Relaxed structures from a DFT study of MeOH adsorbed on Si(100)-(2×1), with one NH2 and one H on each dimer, and every NH2 on the same side of the row

They can include metastable forms and reference structures, such as a clean host or a free molecule. Learned potentials proposed many of the starting structures, and made any amorphous part.

A slab (CH32N4OSi56), relaxed in r2SCAN+rVV10 with the first 32 atoms held:
94
Lattice="10.8715 0 0 0 10.8715 0 0 0 28" pbc="T T F"
H 0.806 0.806 5.006
H 6.239 0.804 5
H 1.912 1.912 5.006
H 7.35 1.914 5
H 3.524 3.524 5.006
H 8.957 3.522 5
H 4.63 4.63 5.006
H 10.068 4.632 5
H 0.804 6.239 5
H 6.242 6.242 5.006
H 7.348 7.348 5.006
H 1.914 7.35 5
H 3.522 8.957 5
H 8.959 8.959 5.006
H 4.632 10.068 5
H 10.066 10.066 5.006
Si 0 0 5.928
Si 5.436 0 5.928
Si 2.718 2.718 5.928
Si 8.154 2.718 5.928
Si 0 5.436 5.928
Si 5.436 5.436 5.928
Si 2.718 8.154 5.928
Si 8.154 8.154 5.928
Si 4.077 1.359 7.287
Si 9.513 1.359 7.287
Si 1.359 4.077 7.287
Si 6.795 4.077 7.287
Si 4.077 6.795 7.287
Si 9.513 6.795 7.287
Si 1.359 9.513 7.287
Si 6.795 9.513 7.287
Si 8.129 0.024 8.642
Si 5.453 2.696 8.644
Si 10.851 2.742 8.645
Si 8.18 5.415 8.643
Si 2.695 5.457 8.645
Si 0.024 8.125 8.641
Si 5.414 8.178 8.644
Si 2.742 10.853 8.644
Si 1.367 1.368 9.924
Si 4.071 4.074 9.926
Si 6.798 6.796 9.917
Si 9.509 9.505 9.91
Si 6.789 1.359 10.079
Si 9.519 4.082 10.083
Si 1.357 6.789 10.084
Si 4.077 9.516 10.082
Si 5.445 5.43 11.227
Si 8.155 8.153 11.241
Si 0.01 10.856 11.213
Si 2.715 2.726 11.266
Si 8.153 2.719 11.465
Si 0.011 5.426 11.499
Si 2.725 8.145 11.471
Si 5.438 10.87 11.488
Si 9.596 1.281 12.68
Si 4.011 1.434 12.742
Si 6.725 4.144 12.721
Si 4.172 6.726 12.706
Si 9.44 6.865 12.728
Si 6.883 9.449 12.737
Si 1.292 9.578 12.711
Si 1.455 4.023 12.783
Si 2.205 0.499 13.931
Si 0.492 2.202 13.939
Si 7.639 5.943 13.936
Si 10.367 8.664 13.933
Si 4.941 3.227 13.959
Si 3.275 4.975 14.004
Si 5.944 7.669 13.966
Si 8.685 10.395 13.956
H 2.555 0.093 15.329
H 5.36 2.847 15.344
H 8.018 5.562 15.334
H 10.747 8.297 15.336
N 8.414 0.065 15.6
N 0.049 2.569 15.613
N 3.065 5.518 15.637
N 5.596 8.146 15.605
H 7.777 0.848 15.692
H 10.459 3.464 15.737
H 5.147 9.046 15.72
H 2.47 6.321 15.787
H 10.322 1.852 16.016
H 5.096 7.455 16.154
H 2.865 4.779 16.308
H 8.123 10.216 16.251
H 1.675 2.697 16.437
O 2.613 2.857 16.697
H 2.797 0.95 17.523
C 2.956 2.005 17.773
H 4.015 2.152 17.988
H 2.383 2.24 18.677

A slab (CH32N4OSi56), relaxed in r2SCAN+rVV10 with the first 32 atoms held:
94
Lattice="10.8715 0 0 0 10.8715 0 0 0 28" pbc="T T F"
H 0.806 0.806 5.006
H 6.239 0.804 5
H 1.912 1.912 5.006
H 7.35 1.914 5
H 3.524 3.524 5.006
H 8.957 3.522 5
H 4.63 4.63 5.006
H 10.068 4.632 5
H 0.804 6.239 5
H 6.242 6.242 5.006
H 7.348 7.348 5.006
H 1.914 7.35 5
H 3.522 8.957 5
H 8.959 8.959 5.006
H 4.632 10.068 5
H 10.066 10.066 5.006
Si 0 0 5.928
Si 5.436 0 5.928
Si 2.718 2.718 5.928
Si 8.154 2.718 5.928
Si 0 5.436 5.928
Si 5.436 5.436 5.928
Si 2.718 8.154 5.928
Si 8.154 8.154 5.928
Si 4.077 1.359 7.287
Si 9.513 1.359 7.287
Si 1.359 4.077 7.287
Si 6.795 4.077 7.287
Si 4.077 6.795 7.287
Si 9.513 6.795 7.287
Si 1.359 9.513 7.287
Si 6.795 9.513 7.287
Si 8.131 0.025 8.644
Si 5.46 2.7 8.644
Si 10.846 2.742 8.642
Si 8.17 5.414 8.644
Si 2.697 5.46 8.645
Si 0.026 8.133 8.643
Si 5.412 8.175 8.645
Si 2.741 10.844 8.641
Si 1.355 1.352 9.91
Si 4.085 4.086 9.925
Si 6.788 6.792 9.927
Si 9.516 9.514 9.917
Si 6.795 1.363 10.082
Si 9.506 4.077 10.079
Si 1.365 6.8 10.083
Si 4.074 9.507 10.084
Si 0.001 0 11.241
Si 2.727 2.703 11.214
Si 8.163 8.148 11.228
Si 5.432 5.444 11.266
Si 8.155 2.717 11.488
Si -0.001 5.437 11.465
Si 2.729 8.145 11.499
Si 5.442 10.863 11.471
Si 9.599 1.296 12.736
Si 4.009 1.425 12.712
Si 1.441 4 12.68
Si 6.728 4.152 12.744
Si 9.442 6.862 12.722
Si 6.889 9.444 12.707
Si 1.286 9.583 12.728
Si 4.171 6.742 12.783
Si 2.213 0.511 13.933
Si 4.922 3.217 13.933
Si 3.208 4.92 13.939
Si 10.356 8.662 13.936
Si 0.53 2.242 13.956
Si 7.657 5.946 13.959
Si 5.992 7.693 14.004
Si 8.661 10.388 13.966
H 2.592 0.145 15.337
H 5.271 2.813 15.331
H 8.078 5.566 15.344
H 10.736 8.281 15.335
N 0.256 2.785 15.6
N 2.761 5.289 15.613
N 5.781 8.238 15.636
N 8.313 10.865 15.605
H 7.865 0.893 15.72
H 10.489 3.567 15.69
H 2.302 6.185 15.735
H 5.184 9.04 15.786
H 2.158 4.574 16.014
H 7.812 10.174 16.153
H 10.837 2.064 16.251
H 5.58 7.498 16.307
H 4.382 5.414 16.442
O 5.319 5.58 16.701
H 5.546 3.666 17.497
C 5.675 4.721 17.766
H 6.728 4.891 17.991
H 5.09 4.925 18.671

A slab (CH32N4OSi56), relaxed in r2SCAN+rVV10 with the first 32 atoms held:
94
Lattice="10.8715 0 0 0 10.8715 0 0 0 28" pbc="T T F"
H 0.806 0.806 5.006
H 6.239 0.804 5
H 1.912 1.912 5.006
H 7.35 1.914 5
H 3.524 3.524 5.006
H 8.957 3.522 5
H 4.63 4.63 5.006
H 10.068 4.632 5
H 0.804 6.239 5
H 6.242 6.242 5.006
H 7.348 7.348 5.006
H 1.914 7.35 5
H 3.522 8.957 5
H 8.959 8.959 5.006
H 4.632 10.068 5
H 10.066 10.066 5.006
Si 0 0 5.928
Si 5.436 0 5.928
Si 2.718 2.718 5.928
Si 8.154 2.718 5.928
Si 0 5.436 5.928
Si 5.436 5.436 5.928
Si 2.718 8.154 5.928
Si 8.154 8.154 5.928
Si 4.077 1.359 7.287
Si 9.513 1.359 7.287
Si 1.359 4.077 7.287
Si 6.795 4.077 7.287
Si 4.077 6.795 7.287
Si 9.513 6.795 7.287
Si 1.359 9.513 7.287
Si 6.795 9.513 7.287
Si 8.129 0.024 8.642
Si 5.452 2.696 8.644
Si 10.851 2.742 8.645
Si 8.18 5.415 8.643
Si 2.695 5.457 8.645
Si 0.023 8.126 8.641
Si 5.413 8.178 8.644
Si 2.742 10.853 8.644
Si 1.367 1.368 9.924
Si 4.071 4.074 9.927
Si 6.798 6.796 9.917
Si 9.509 9.506 9.91
Si 6.788 1.359 10.079
Si 9.519 4.082 10.083
Si 1.357 6.79 10.084
Si 4.077 9.516 10.082
Si 5.445 5.43 11.228
Si 8.155 8.154 11.241
Si 0.01 10.856 11.214
Si 2.714 2.726 11.266
Si 8.153 2.719 11.465
Si 0.011 5.427 11.498
Si 2.725 8.145 11.472
Si 5.438 10.87 11.488
Si 9.595 1.282 12.68
Si 4.01 1.434 12.743
Si 6.725 4.144 12.722
Si 4.171 6.726 12.708
Si 9.44 6.865 12.728
Si 6.881 9.449 12.737
Si 1.291 9.579 12.713
Si 1.454 4.024 12.783
Si 2.204 0.5 13.934
Si 0.489 2.203 13.939
Si 7.639 5.944 13.936
Si 10.366 8.665 13.933
Si 4.94 3.227 13.958
Si 3.274 4.974 14.005
Si 5.944 7.669 13.966
Si 8.684 10.396 13.956
H 2.555 0.095 15.332
H 5.36 2.846 15.344
H 8.019 5.562 15.335
H 10.745 8.299 15.337
N 8.411 0.067 15.6
N 0.041 2.577 15.611
N 3.064 5.514 15.638
N 5.596 8.146 15.605
H 7.773 0.85 15.691
H 10.45 3.472 15.728
H 5.149 9.046 15.721
H 2.466 6.316 15.79
H 10.311 1.861 16.014
H 5.097 7.456 16.154
H 2.867 4.774 16.31
H 8.121 10.218 16.251
H 1.656 2.709 16.448
O 2.591 2.862 16.723
H 2.747 0.946 17.529
C 2.913 1.996 17.793
H 3.971 2.13 18.019
H 2.335 2.227 18.695

A slab (CH32N4OSi56), relaxed in r2SCAN+rVV10 with the first 32 atoms held:
94
Lattice="10.8715 0 0 0 10.8715 0 0 0 28" pbc="T T F"
H 0.806 0.806 5.006
H 6.239 0.804 5
H 1.912 1.912 5.006
H 7.35 1.914 5
H 3.524 3.524 5.006
H 8.957 3.522 5
H 4.63 4.63 5.006
H 10.068 4.632 5
H 0.804 6.239 5
H 6.242 6.242 5.006
H 7.348 7.348 5.006
H 1.914 7.35 5
H 3.522 8.957 5
H 8.959 8.959 5.006
H 4.632 10.068 5
H 10.066 10.066 5.006
Si 0 0 5.928
Si 5.436 0 5.928
Si 2.718 2.718 5.928
Si 8.154 2.718 5.928
Si 0 5.436 5.928
Si 5.436 5.436 5.928
Si 2.718 8.154 5.928
Si 8.154 8.154 5.928
Si 4.077 1.359 7.287
Si 9.513 1.359 7.287
Si 1.359 4.077 7.287
Si 6.795 4.077 7.287
Si 4.077 6.795 7.287
Si 9.513 6.795 7.287
Si 1.359 9.513 7.287
Si 6.795 9.513 7.287
Si 8.13 0.022 8.645
Si 5.458 2.694 8.644
Si 10.849 2.741 8.643
Si 8.176 5.415 8.643
Si 2.695 5.459 8.643
Si 0.02 8.132 8.643
Si 5.414 8.178 8.643
Si 2.743 10.85 8.644
Si 1.359 1.358 9.919
Si 4.078 4.077 9.919
Si 6.797 6.8 9.92
Si 9.508 9.511 9.923
Si 6.792 1.356 10.084
Si 9.509 4.075 10.079
Si 1.358 6.797 10.079
Si 4.083 9.517 10.083
Si 2.716 2.719 11.239
Si 5.442 5.434 11.232
Si 8.15 8.157 11.25
Si 0 10.869 11.234
Si 8.159 2.706 11.477
Si 0.002 5.431 11.473
Si 2.729 8.149 11.472
Si 5.449 10.862 11.496
Si 9.595 1.284 12.727
Si 4.005 1.432 12.728
Si 1.44 4.016 12.725
Si 6.734 4.149 12.716
Si 4.175 6.736 12.717
Si 9.441 6.857 12.721
Si 1.299 9.582 12.712
Si 6.887 9.445 12.764
Si 2.189 0.518 13.93
Si 4.918 3.255 13.921
Si 7.643 5.941 13.938
Si 10.384 8.649 13.922
Si 0.498 2.245 13.962
Si 3.225 4.973 13.954
Si 5.942 7.666 13.996
Si 8.7 10.371 13.993
H 2.556 0.137 15.333
H 5.29 2.909 15.331
H 8.031 5.549 15.33
H 10.763 8.275 15.325
H 4.894 0.698 15.406
N 0.15 2.73 15.601
N 2.92 5.473 15.598
N 5.573 8.121 15.615
H 10.596 3.643 15.7
H 2.417 6.345 15.707
N 8.441 10.792 15.665
H 5.419 9.099 15.836
H 7.535 0.341 15.86
O 5.385 0.252 16.109
H 10.475 2.062 16.134
H 2.505 4.777 16.206
H 5.002 7.503 16.174
H 8.547 10.009 16.3
C 4.85 0.685 17.358
H 3.792 0.424 17.451
H 4.967 1.764 17.486
H 5.413 0.172 18.136
